Relaxed structures from a DFT study of Te on Ge's site at the I3 (T2) stacking fault on (0001) in Ge (P63/mmc)

They can include metastable forms, forms that only their symmetry keeps from distorting, and reference structures, such as a clean host or a free molecule. Many lattices were held, and may come from another functional. Learned potentials proposed many of the starting structures, and made any amorphous part.

A periodic cell with the fault and a point defect at one site (191 Ge and 1 Te atoms), relaxed in r2SCAN:
192
Lattice="11.9986 -6.9274 0 0 13.8548 0 0 0 26.3789" pbc="T T T"
Ge 6.003 -3.464 0.019
Ge 10.001 -3.464 0.016
Ge 0.004 -0.001 0.02
Ge 4.002 0 0.02
Ge 8.001 -0.002 0.019
Ge 2.003 3.463 0.02
Ge 6.002 3.463 0.017
Ge 10.001 3.463 0.02
Ge 0.003 6.927 0.019
Ge 4.002 6.928 0.02
Ge 8.002 6.926 0.02
Ge 2.002 10.39 0.018
Ge 6.005 -3.465 2.489
Ge 10.001 -3.463 2.486
Ge 0.005 -0.001 2.492
Ge 4.004 0 2.492
Ge 8.005 -0.001 2.489
Ge 2.005 3.464 2.492
Ge 6.005 3.465 2.487
Ge 10.002 3.463 2.49
Ge 0.005 6.929 2.489
Ge 4.004 6.93 2.49
Ge 8.002 6.926 2.49
Ge 2.004 10.389 2.488
Ge 10 -5.772 3.314
Ge 8.002 -2.31 3.32
Ge 2.003 1.154 3.323
Ge 6.006 1.156 3.314
Ge 10.002 1.153 3.32
Ge 0 4.619 3.314
Ge 4.006 4.619 3.315
Ge 8.003 4.618 3.321
Ge 2.002 8.08 3.321
Ge 6.003 8.081 3.32
Ge 0.004 11.541 3.315
Ge 4.003 11.542 3.314
Ge 9.993 -5.77 5.779
Ge 8.001 -2.31 5.789
Ge 11.996 -2.302 5.779
Ge 2.003 1.154 5.797
Ge 6.013 1.156 5.779
Ge 10.004 1.154 5.79
Ge 4.011 4.625 5.779
Ge 8.003 4.617 5.791
Ge 2.004 8.081 5.79
Ge 6.004 8.081 5.79
Ge 0.002 11.535 5.78
Ge 4.007 11.535 5.78
Ge 6.005 -3.466 6.62
Ge 10.003 -3.464 6.613
Ge 4.018 -0.008 6.596
Ge 8.006 0 6.618
Ge 2.004 3.479 6.595
Ge 6.003 3.463 6.614
Ge 10.003 3.461 6.621
Ge 0.004 6.929 6.62
Ge 4.006 6.929 6.619
Ge 8.001 6.926 6.62
Ge 11.99 6.92 6.595
Ge 2.005 10.391 6.614
Ge 9.991 -3.461 9.088
Ge 4.041 -0.027 9.064
Ge 8.007 -0.002 9.091
Ge 2 3.509 9.064
Ge 6.01 3.466 9.089
Ge 9.997 3.457 9.093
Ge 0.001 6.931 9.092
Ge 4.004 6.93 9.092
Ge 7.995 6.923 9.093
Ge 11.959 6.902 9.063
Ge 2.001 10.378 9.089
Ge 6.005 10.383 9.093
Ge 2 1.153 9.694
Ge 9.989 -5.767 9.918
Ge 7.995 -2.308 9.931
Ge 11.985 -2.307 9.918
Ge 6.011 1.16 9.917
Ge 10 1.152 9.93
Ge 4.013 4.619 9.917
Ge 8.005 4.618 9.933
Ge 2.002 8.073 9.933
Ge 6.001 8.078 9.93
Ge 0.004 11.53 9.918
Ge 3.998 11.528 9.919
Ge 8.013 -2.315 12.387
Ge 11.99 -2.246 12.37
Ge 6.06 1.135 12.369
Te 2.006 1.151 12.414
Ge 10.003 1.152 12.384
Ge 7.996 4.612 12.389
Ge 11.958 4.578 12.371
Ge 4.016 4.676 12.369
Ge 2.006 8.092 12.388
Ge 6.004 8.079 12.384
Ge 9.95 8.062 12.37
Ge 4.053 11.5 12.371
Ge 6.016 -1.16 13.227
Ge 9.988 -1.141 13.224
Ge 8.022 2.309 13.222
Ge 2.006 5.785 13.228
Ge 6.015 5.786 13.223
Ge 9.995 5.767 13.229
Ge -0.001 9.22 13.221
Ge 4.012 9.214 13.224
Ge 7.989 9.238 13.219
Ge 11.747 -4.465 13.319
Ge 4.262 2.458 13.32
Ge 2.008 12.394 13.32
Ge 8.003 -4.621 15.692
Ge 11.962 -4.596 15.743
Ge 6.006 -1.157 15.704
Ge 10 -1.154 15.692
Ge 4.039 2.329 15.744
Ge 8.003 2.304 15.692
Ge 2.005 5.775 15.704
Ge 6.001 5.773 15.693
Ge 9.999 5.77 15.704
Ge 0.004 9.237 15.694
Ge 4.003 9.233 15.693
Ge 2.003 12.652 15.743
Ge 8.008 -2.314 16.519
Ge 6.022 1.145 16.54
Ge 2.001 1.152 16.484
Ge 10.004 1.154 16.518
Ge 0 4.64 16.539
Ge 4.006 4.637 16.541
Ge 7.997 4.612 16.518
Ge 11.985 4.605 16.541
Ge 2.004 8.087 16.521
Ge 6.003 8.081 16.518
Ge 9.983 8.073 16.54
Ge 4.02 11.531 16.539
Ge 7.998 -2.313 18.973
Ge 6.004 1.147 18.988
Ge 1.998 1.151 18.957
Ge 9.999 1.152 18.972
Ge 0 4.623 18.987
Ge 3.998 4.622 18.989
Ge 7.997 4.614 18.973
Ge 11.991 4.613 18.99
Ge 1.999 8.08 18.975
Ge 5.999 8.078 18.972
Ge 9.992 8.075 18.988
Ge 4.006 11.54 18.988
Ge 9.998 -3.466 19.801
Ge 0.002 0 19.8
Ge 3.996 -0.001 19.798
Ge 8.005 -0.005 19.805
Ge 1.999 3.457 19.798
Ge 6 3.461 19.802
Ge 9.993 3.457 19.807
Ge -0.001 6.932 19.806
Ge 4 6.931 19.806
Ge 7.993 6.921 19.806
Ge 1.999 10.389 19.802
Ge 6.005 10.384 19.806
Ge 10 -3.465 22.273
Ge 0.001 -0.002 22.27
Ge 4 -0.002 22.269
Ge 8.001 -0.002 22.274
Ge 2.001 3.462 22.269
Ge 6 3.463 22.274
Ge 9.998 3.461 22.275
Ge -0.001 6.928 22.275
Ge 4 6.928 22.276
Ge 7.997 6.926 22.274
Ge 2 10.39 22.274
Ge 6.001 10.388 22.274
Ge 4.001 -2.311 23.1
Ge 7.999 -2.312 23.101
Ge 2 1.152 23.098
Ge 6 1.152 23.099
Ge 9.998 1.153 23.104
Ge 0.001 4.617 23.099
Ge 3.999 4.617 23.1
Ge 7.998 4.617 23.102
Ge 1.998 8.08 23.102
Ge 5.999 8.08 23.104
Ge 9.999 8.079 23.099
Ge -0.001 11.544 23.1
Ge 10.001 -5.775 25.568
Ge 4.001 -2.31 25.569
Ge 8.001 -2.311 25.568
Ge 2.002 1.154 25.569
Ge 6.001 1.153 25.568
Ge 10 1.153 25.572
Ge 0.002 4.617 25.568
Ge 4.001 4.618 25.569
Ge 8.001 4.617 25.569
Ge 2.001 8.081 25.57
Ge 6.002 8.08 25.572
Ge 0.001 11.544 25.569

A periodic cell with the fault and a point defect at one site (191 Ge and 1 Te atoms), relaxed in r2SCAN:
192
Lattice="11.9986 -6.9274 0 0 13.8548 0 0 0 26.3789" pbc="T T T"
Ge 6.004 -3.462 0.02
Ge 10.003 -3.457 0.01
Ge 0.009 0.005 0.023
Ge 4.007 0.002 0.016
Ge 8.004 0.002 0.021
Ge 2.005 3.469 0.016
Ge 6.006 3.467 0.025
Ge 9.999 3.465 0.015
Ge 0.005 6.93 0.02
Ge 4.004 6.93 0.021
Ge 8.001 6.927 0.015
Ge 2.008 10.391 0.01
Ge 6.004 -3.464 2.491
Ge 10.001 -3.454 2.477
Ge 0.004 0.002 2.495
Ge 4.008 0.002 2.486
Ge 8.005 0.002 2.492
Ge 2.006 3.47 2.486
Ge 6.013 3.471 2.498
Ge 9.996 3.458 2.482
Ge 0.003 6.932 2.491
Ge 4.004 6.932 2.492
Ge 7.993 6.927 2.482
Ge 2.01 10.388 2.477
Ge 9.987 -5.762 3.289
Ge 4.003 -2.307 3.316
Ge 8.001 -2.307 3.321
Ge 2.013 1.162 3.317
Ge 6.006 1.158 3.318
Ge 10.001 1.154 3.328
Ge 0.004 4.62 3.316
Ge 4.007 4.622 3.318
Ge 8.011 4.625 3.337
Ge 2.003 8.082 3.321
Ge 6 8.084 3.329
Ge 0.003 11.53 3.289
Ge 10.012 -5.771 5.745
Ge 0.009 11.555 5.745
Ge 8.006 -2.305 5.794
Ge 11.996 -2.299 5.79
Ge 2.031 1.172 5.794
Ge 6.029 1.164 5.791
Ge 10.009 1.18 5.802
Ge 4.023 4.639 5.791
Ge 8.024 4.632 5.817
Ge 2.007 8.085 5.794
Ge 6.027 8.078 5.802
Ge 4.007 11.538 5.79
Ge 6.007 -3.464 6.62
Ge 10.005 -3.471 6.607
Ge 0.016 0.009 6.567
Ge 4.03 0.004 6.595
Ge 8.019 0.001 6.622
Ge 2.019 3.487 6.595
Ge 6.016 3.473 6.621
Ge 0.004 6.934 6.62
Ge 4.011 6.944 6.622
Ge 1.997 10.399 6.607
Ge 10.027 3.491 6.653
Ge 8.037 6.938 6.653
Ge 10.972 6.334 8.644
Ge 9.988 -3.459 9.082
Ge 4.127 -0.05 9.063
Ge 7.974 -0.043 9.092
Ge 11.975 0 9.092
Ge 10.006 3.398 9.127
Ge 6.024 3.477 9.094
Ge 2.02 3.598 9.063
Ge 3.95 6.927 9.092
Ge 7.946 6.966 9.127
Ge 1.999 10.379 9.082
Ge 5.988 10.37 9.091
Ge 9.959 -5.742 9.944
Ge 7.979 -2.334 9.925
Ge 11.972 -2.298 9.932
Te 1.819 1.05 9.878
Ge 9.954 1.094 9.933
Ge 6.034 1.184 9.947
Ge 4.043 4.633 9.947
Ge 8.025 4.633 9.915
Ge 1.968 8.076 9.925
Ge 5.925 8.073 9.933
Ge 0.008 11.495 9.944
Ge 3.996 11.516 9.932
Ge 4.008 -2.313 12.386
Ge 8.004 -2.316 12.379
Ge 6.021 1.148 12.395
Ge 10.001 1.141 12.383
Ge 0.001 4.627 12.386
Ge 4.006 4.64 12.396
Ge 7.997 4.617 12.37
Ge 11.994 4.613 12.385
Ge 1.997 8.089 12.378
Ge 5.989 8.09 12.384
Ge 9.992 8.08 12.386
Ge 2.029 1.171 12.544
Ge 11.973 -4.602 13.229
Ge 6.007 -1.162 13.215
Ge 9.995 -1.158 13.222
Ge 4.054 2.34 13.238
Ge 8.014 2.313 13.216
Ge 11.996 2.305 13.217
Ge 1.997 5.782 13.215
Ge 6.01 5.783 13.216
Ge 9.994 5.77 13.211
Ge 3.995 9.234 13.222
Ge 7.995 9.236 13.217
Ge 2.001 12.67 13.229
Ge 11.995 -4.618 15.705
Ge 6 -1.156 15.693
Ge 9.996 -1.161 15.696
Ge 4.007 2.313 15.712
Ge 8.002 2.31 15.691
Ge 11.994 2.301 15.691
Ge 1.999 5.774 15.693
Ge 6.001 5.774 15.692
Ge 9.997 5.771 15.687
Ge 3.992 9.237 15.696
Ge 7.99 9.236 15.691
Ge 1.999 12.697 15.705
Ge 4.003 -2.31 16.523
Ge 7.998 -2.313 16.523
Ge 2.001 1.155 16.522
Ge 6.007 1.152 16.523
Ge 9.997 1.15 16.52
Ge 0.001 4.621 16.524
Ge 4.002 4.626 16.523
Ge 8.001 4.619 16.519
Ge 11.993 4.612 16.517
Ge 1.996 8.082 16.523
Ge 5.995 8.082 16.52
Ge 9.991 8.08 16.517
Ge 3.999 -2.309 18.974
Ge 7.997 -2.31 18.973
Ge 2 1.155 18.975
Ge 6.001 1.153 18.973
Ge 9.997 1.152 18.971
Ge 0 4.617 18.974
Ge 4 4.62 18.973
Ge 8 4.618 18.97
Ge 11.997 4.617 18.969
Ge 1.998 8.08 18.973
Ge 5.997 8.081 18.971
Ge 9.997 8.081 18.969
Ge 5.999 -3.464 19.797
Ge 9.999 -3.465 19.796
Ge -0.001 -0.001 19.796
Ge 4.002 0.001 19.798
Ge 8 -0.001 19.799
Ge 2.002 3.465 19.798
Ge 6.001 3.464 19.795
Ge 9.999 3.462 19.796
Ge 0 6.927 19.797
Ge 4 6.929 19.8
Ge 7.998 6.928 19.796
Ge 1.999 10.391 19.796
Ge 6.001 -3.463 22.268
Ge 10.001 -3.463 22.269
Ge 0.003 0.001 22.269
Ge 4.003 0.002 22.271
Ge 8.001 0.001 22.27
Ge 2.004 3.466 22.271
Ge 6.002 3.465 22.267
Ge 10.002 3.464 22.269
Ge 0.002 6.929 22.268
Ge 4.002 6.928 22.271
Ge 8.001 6.929 22.269
Ge 2.001 10.392 22.269
Ge 10.001 -5.773 23.1
Ge 4.001 -2.309 23.096
Ge 8 -2.309 23.097
Ge 2.002 1.156 23.099
Ge 6.002 1.157 23.101
Ge 10 1.154 23.099
Ge 0.002 4.619 23.096
Ge 4.003 4.619 23.101
Ge 8 4.618 23.095
Ge 2.001 8.082 23.098
Ge 6 8.083 23.099
Ge 0.001 11.547 23.1
Ge 10.003 -5.772 25.571
Ge 4.005 -2.308 25.565
Ge 8.001 -2.306 25.566
Ge 2.006 1.158 25.569
Ge 6.005 1.159 25.571
Ge 10.002 1.155 25.568
Ge 0.004 4.623 25.565
Ge 4.006 4.621 25.571
Ge 8.001 4.619 25.563
Ge 2.004 8.082 25.566
Ge 6.002 8.084 25.568
Ge 0.003 11.549 25.571

A periodic cell with the fault and a point defect at one site (191 Ge and 1 Te atoms), relaxed in r2SCAN:
192
Lattice="11.9986 -6.9274 0 0 13.8548 0 0 0 26.3789" pbc="T T T"
Ge 6.001 -3.462 0.014
Ge 9.998 -3.46 0.009
Ge 0.002 0.003 0.019
Ge 4 0.003 0.018
Ge 8.001 0.002 0.013
Ge 2.001 3.466 0.018
Ge 6.002 3.467 0.009
Ge 9.999 3.466 0.012
Ge 0.001 6.931 0.013
Ge 4 6.931 0.013
Ge 7.999 6.929 0.013
Ge 2.001 10.392 0.009
Ge 6.003 -3.465 2.483
Ge 9.995 -3.459 2.477
Ge 0.003 0.004 2.491
Ge 3.997 0.003 2.491
Ge 8.003 0 2.482
Ge 2 3.463 2.491
Ge 6.004 3.468 2.477
Ge 9.996 3.463 2.482
Ge -0.001 6.933 2.483
Ge 4 6.933 2.482
Ge 7.995 6.928 2.482
Ge 2 10.388 2.478
Ge 9.993 -5.768 3.303
Ge 7.997 -2.307 3.317
Ge 11.993 -2.305 3.303
Ge 2 1.156 3.34
Ge 6.004 1.159 3.303
Ge 9.997 1.156 3.318
Ge 4.004 4.622 3.303
Ge 8 4.62 3.318
Ge 1.999 8.082 3.317
Ge 5.998 8.083 3.318
Ge -0.001 11.541 3.302
Ge 3.999 11.541 3.303
Ge 7.99 -2.306 5.791
Ge 11.977 -2.296 5.77
Ge 1.996 1.154 5.831
Ge 6.015 1.162 5.769
Ge 9.994 1.153 5.79
Ge 4.013 4.63 5.769
Ge 8.001 4.621 5.792
Ge 11.992 4.596 5.769
Ge 1.997 8.075 5.791
Ge 5.994 8.081 5.79
Ge 9.975 8.09 5.769
Ge 3.999 11.522 5.77
Ge 9.992 -3.463 6.611
Ge 4.036 -0.024 6.573
Ge 7.995 0.001 6.621
Ge 11.994 0.003 6.62
Ge 1.996 3.51 6.572
Ge 5.999 3.465 6.612
Ge 9.997 3.46 6.621
Ge 3.997 6.926 6.622
Ge 7.994 6.929 6.621
Ge 11.956 6.905 6.571
Ge 1.996 10.387 6.611
Ge 5.998 10.388 6.62
Ge 4.253 -0.156 8.993
Ge 1.99 3.768 8.991
Ge 11.731 6.775 8.99
Ge 9.983 -3.46 9.084
Ge 8.011 -0.004 9.091
Ge 11.987 0.022 9.086
Ge 9.982 3.447 9.088
Ge 6.002 3.466 9.083
Ge 4 6.943 9.091
Ge 7.975 6.924 9.088
Ge 1.993 10.378 9.084
Ge 6.011 10.373 9.086
Ge 7.984 -2.306 9.923
Ge 11.946 -2.265 9.939
Te 1.993 1.154 9.896
Ge 6.05 1.171 9.94
Ge 9.995 1.155 9.926
Ge 8.002 4.621 9.922
Ge 11.98 4.559 9.94
Ge 4.038 4.657 9.94
Ge 1.994 8.071 9.923
Ge 5.996 8.082 9.927
Ge 9.936 8.099 9.941
Ge 4.01 11.481 9.94
Ge 4.013 -2.313 12.392
Ge 8.003 -2.312 12.379
Ge 6.009 1.148 12.392
Ge 9.998 1.156 12.38
Ge 0.002 4.634 12.391
Ge 3.997 4.632 12.392
Ge 7.993 4.616 12.378
Ge 11.985 4.615 12.392
Ge 1.998 8.09 12.379
Ge 5.999 8.083 12.381
Ge 9.988 8.075 12.393
Ge 2 1.156 12.616
Ge 11.957 -4.592 13.246
Ge 6.008 -1.158 13.222
Ge 9.994 -1.149 13.217
Ge 4.039 2.334 13.248
Ge 8.004 2.311 13.218
Ge 11.995 2.306 13.219
Ge 1.999 5.785 13.222
Ge 6.002 5.778 13.218
Ge 9.988 5.768 13.222
Ge 4 9.232 13.217
Ge 7.993 9.238 13.22
Ge 2 12.653 13.246
Ge 11.983 -4.61 15.715
Ge 5.998 -1.154 15.699
Ge 9.996 -1.152 15.691
Ge 4.011 2.318 15.717
Ge 7.999 2.31 15.692
Ge 11.995 2.309 15.694
Ge 1.998 5.774 15.699
Ge 5.997 5.776 15.692
Ge 9.996 5.773 15.699
Ge 3.998 9.236 15.691
Ge 7.995 9.237 15.694
Ge 1.997 12.685 15.716
Ge 7.999 -2.308 16.519
Ge 11.995 -2.299 16.527
Ge 1.998 1.156 16.51
Ge 6.006 1.152 16.528
Ge 9.997 1.156 16.518
Ge 3.999 4.629 16.529
Ge 7.996 4.619 16.518
Ge 11.989 4.613 16.529
Ge 1.998 8.085 16.519
Ge 5.997 8.084 16.518
Ge 9.988 8.08 16.529
Ge 4.005 11.541 16.528
Ge 4.001 -2.309 18.976
Ge 7.998 -2.307 18.97
Ge 1.998 1.156 18.965
Ge 6 1.154 18.977
Ge 9.997 1.156 18.969
Ge -0.001 4.623 18.975
Ge 3.997 4.623 18.977
Ge 7.997 4.62 18.969
Ge 11.994 4.619 18.977
Ge 1.998 8.084 18.97
Ge 5.997 8.084 18.969
Ge 9.994 8.082 18.977
Ge 6.001 -3.463 19.798
Ge 9.998 -3.461 19.797
Ge 0 0.003 19.796
Ge 3.998 0.003 19.795
Ge 8.001 0.001 19.798
Ge 1.999 3.464 19.796
Ge 5.999 3.466 19.796
Ge 9.996 3.464 19.798
Ge -0.001 6.932 19.797
Ge 3.999 6.932 19.799
Ge 7.995 6.928 19.798
Ge 1.999 10.393 19.797
Ge 6 -3.462 22.269
Ge 10 -3.461 22.269
Ge 0.001 0.003 22.269
Ge 3.999 0.003 22.268
Ge 8 0.003 22.27
Ge 2 3.466 22.268
Ge 6 3.466 22.269
Ge 9.999 3.465 22.269
Ge 0 6.93 22.269
Ge 4.001 6.931 22.27
Ge 7.998 6.93 22.269
Ge 2 10.394 22.269
Ge 9.999 -5.771 23.097
Ge 4 -2.307 23.097
Ge 7.999 -2.307 23.095
Ge 1.999 1.157 23.098
Ge 5.999 1.157 23.097
Ge 9.999 1.156 23.098
Ge 0 4.621 23.097
Ge 3.999 4.621 23.097
Ge 7.999 4.62 23.096
Ge 1.999 8.084 23.095
Ge 5.999 8.084 23.099
Ge -0.001 11.548 23.097
Ge 9.999 -5.771 25.565
Ge 3.999 -2.307 25.565
Ge 7.998 -2.307 25.563
Ge 2 1.156 25.567
Ge 5.999 1.156 25.565
Ge 9.999 1.156 25.564
Ge 0 4.62 25.565
Ge 3.999 4.62 25.565
Ge 8 4.62 25.562
Ge 1.999 8.083 25.563
Ge 5.999 8.084 25.564
Ge 0 11.548 25.565

A periodic cell with the fault and a point defect at one site (191 Ge and 1 Te atoms), relaxed in r2SCAN:
192
Lattice="11.9986 -6.9274 0 0 13.8548 0 0 0 26.3789" pbc="T T T"
Ge 6.001 -3.463 0.011
Ge 10.002 -3.463 0.012
Ge 0.002 0 0.021
Ge 4.001 -0.001 0.013
Ge 8.002 0 0.008
Ge 2.001 3.464 0.013
Ge 6.003 3.464 0.011
Ge 10 3.464 0.012
Ge 0.002 6.927 0.011
Ge 4.002 6.928 0.008
Ge 8.001 6.926 0.012
Ge 2.003 10.392 0.012
Ge 6.001 -3.462 2.481
Ge 10.001 -3.466 2.479
Ge 0.002 0.001 2.491
Ge 3.999 0.003 2.481
Ge 8.002 0.001 2.478
Ge 2.003 3.461 2.48
Ge 6.003 3.465 2.481
Ge 10.004 3.465 2.479
Ge 0.003 6.927 2.481
Ge 4.002 6.928 2.478
Ge 8.003 6.93 2.479
Ge 2 10.393 2.479
Ge 9.994 -5.769 3.318
Ge 4.001 -2.308 3.305
Ge 8.001 -2.308 3.305
Ge 2.007 1.158 3.32
Ge 6.002 1.154 3.305
Ge 10 1.154 3.305
Ge 0.002 4.617 3.304
Ge 4.001 4.619 3.305
Ge 8.002 4.619 3.304
Ge 2.002 8.082 3.305
Ge 6 8.082 3.305
Ge 0.001 11.538 3.318
Ge 10.064 -5.809 5.789
Ge 3.999 -2.308 5.778
Ge 7.998 -2.307 5.776
Ge 1.938 1.118 5.792
Ge 6.003 1.156 5.776
Ge 9.999 1.152 5.777
Ge 0.001 4.616 5.777
Ge 4.002 4.621 5.776
Ge 8.002 4.62 5.777
Ge 2.001 8.079 5.776
Ge 5.998 8.083 5.777
Ge 0.001 11.619 5.79
Ge 6 -3.462 6.604
Ge 9.994 -3.482 6.572
Ge 3.989 0.016 6.573
Ge 8.001 0 6.612
Ge 2.009 3.446 6.573
Ge 6.003 3.466 6.603
Ge 10.021 3.469 6.572
Ge 0.002 6.926 6.604
Ge 4.001 6.928 6.612
Ge 8.015 6.944 6.572
Ge 1.982 10.396 6.573
Ge 0.002 0 6.862
Ge 9.985 -3.391 9.038
Ge 4.07 -0.023 9.039
Ge 9.944 3.416 9.038
Ge 2.015 3.536 9.039
Ge 7.93 6.905 9.038
Ge 2.056 10.343 9.039
Ge 5.997 -3.463 9.078
Ge 7.997 0 9.087
Ge 6.004 3.467 9.078
Ge -0.001 6.925 9.078
Ge 3.999 6.927 9.087
Ge 4.004 -2.311 9.931
Ge 7.978 -2.295 9.927
Ge 9.996 1.13 9.926
Ge 6.021 1.167 9.928
Ge 0 4.624 9.93
Ge 4.021 4.632 9.927
Ge 7.996 4.617 9.93
Ge 2.001 8.057 9.927
Ge 5.976 8.092 9.926
Ge 9.722 -5.612 10.004
Te 0 0 9.979
Ge 2.275 1.314 10.002
Ge 0 11.226 10.004
Ge 9.937 -5.737 12.447
Ge 4.003 -2.311 12.384
Ge 7.989 -2.308 12.383
Ge 10.001 1.146 12.383
Ge 2.058 1.189 12.446
Ge 6.004 1.163 12.384
Ge -0.001 4.624 12.384
Ge 4.008 4.62 12.384
Ge 7.995 4.616 12.384
Ge 1.996 8.074 12.383
Ge 5.992 8.089 12.383
Ge 0 11.476 12.448
Ge 11.997 -4.614 13.197
Ge 2.002 -1.157 13.197
Ge 9.989 -1.16 13.208
Ge 5.998 -1.145 13.208
Ge 8.006 2.305 13.208
Ge 2.007 5.767 13.208
Ge 5.998 5.782 13.208
Ge 9.994 5.771 13.197
Ge 3.989 9.232 13.208
Ge 4.045 2.336 13.271
Ge 11.997 2.253 13.271
Ge 7.949 9.264 13.271
Ge 11.997 -4.617 15.679
Ge 1.999 -1.155 15.679
Ge 5.995 -1.152 15.687
Ge 9.995 -1.159 15.687
Ge 4.018 2.321 15.731
Ge 8.001 2.309 15.687
Ge 11.996 2.285 15.73
Ge 2 5.77 15.687
Ge 5.999 5.776 15.687
Ge 9.995 5.771 15.679
Ge 3.993 9.236 15.687
Ge 7.976 9.248 15.73
Ge 9.994 -5.771 16.508
Ge 3.997 -2.309 16.513
Ge 7.994 -2.296 16.53
Ge 9.988 1.145 16.53
Ge 2.002 1.157 16.509
Ge 6.011 1.151 16.53
Ge -0.001 4.618 16.512
Ge 4.002 4.631 16.53
Ge 7.998 4.619 16.512
Ge 11.997 4.615 16.509
Ge 2.007 8.073 16.53
Ge 5.985 8.079 16.53
Ge 7.997 -2.303 18.977
Ge 11.997 -2.31 18.965
Ge 9.992 1.15 18.977
Ge 1.998 1.153 18.962
Ge 6.004 1.151 18.977
Ge 3.999 4.624 18.977
Ge 7.998 4.618 18.965
Ge 11.997 4.618 18.962
Ge 2.004 8.077 18.977
Ge 5.991 8.078 18.977
Ge 9.998 8.081 18.961
Ge 3.998 11.545 18.965
Ge 5.998 -3.464 19.792
Ge 9.998 -3.465 19.79
Ge -0.001 0 19.791
Ge 3.998 0 19.79
Ge 7.998 0 19.811
Ge 1.999 3.463 19.79
Ge 6 3.464 19.792
Ge 9.999 3.464 19.79
Ge -0.001 6.926 19.792
Ge 3.999 6.927 19.811
Ge 7.999 6.928 19.79
Ge 1.998 10.391 19.79
Ge 6 -3.463 22.263
Ge 10.001 -3.465 22.262
Ge 0.002 0 22.263
Ge 4 0 22.263
Ge 8 0 22.277
Ge 2 3.463 22.263
Ge 6.002 3.464 22.264
Ge 10.001 3.465 22.263
Ge 0.002 6.927 22.264
Ge 4.001 6.927 22.277
Ge 8.002 6.927 22.262
Ge 2.001 10.392 22.263
Ge 10 -5.774 23.094
Ge 4.001 -2.31 23.092
Ge 8 -2.312 23.094
Ge 2 1.154 23.095
Ge 5.997 1.155 23.095
Ge 10.001 1.156 23.094
Ge 0 4.618 23.091
Ge 3.999 4.615 23.095
Ge 7.999 4.618 23.091
Ge 1.998 8.083 23.095
Ge 6.002 8.082 23.094
Ge 0.001 11.546 23.094
Ge 10.002 -5.774 25.564
Ge 4 -2.309 25.561
Ge 8.001 -2.311 25.563
Ge 1.999 1.153 25.565
Ge 5.998 1.155 25.564
Ge 10.002 1.155 25.563
Ge 0.002 4.617 25.561
Ge 4 4.616 25.564
Ge 8.002 4.618 25.561
Ge 2 8.083 25.563
Ge 6.003 8.083 25.563
Ge 0.001 11.547 25.564
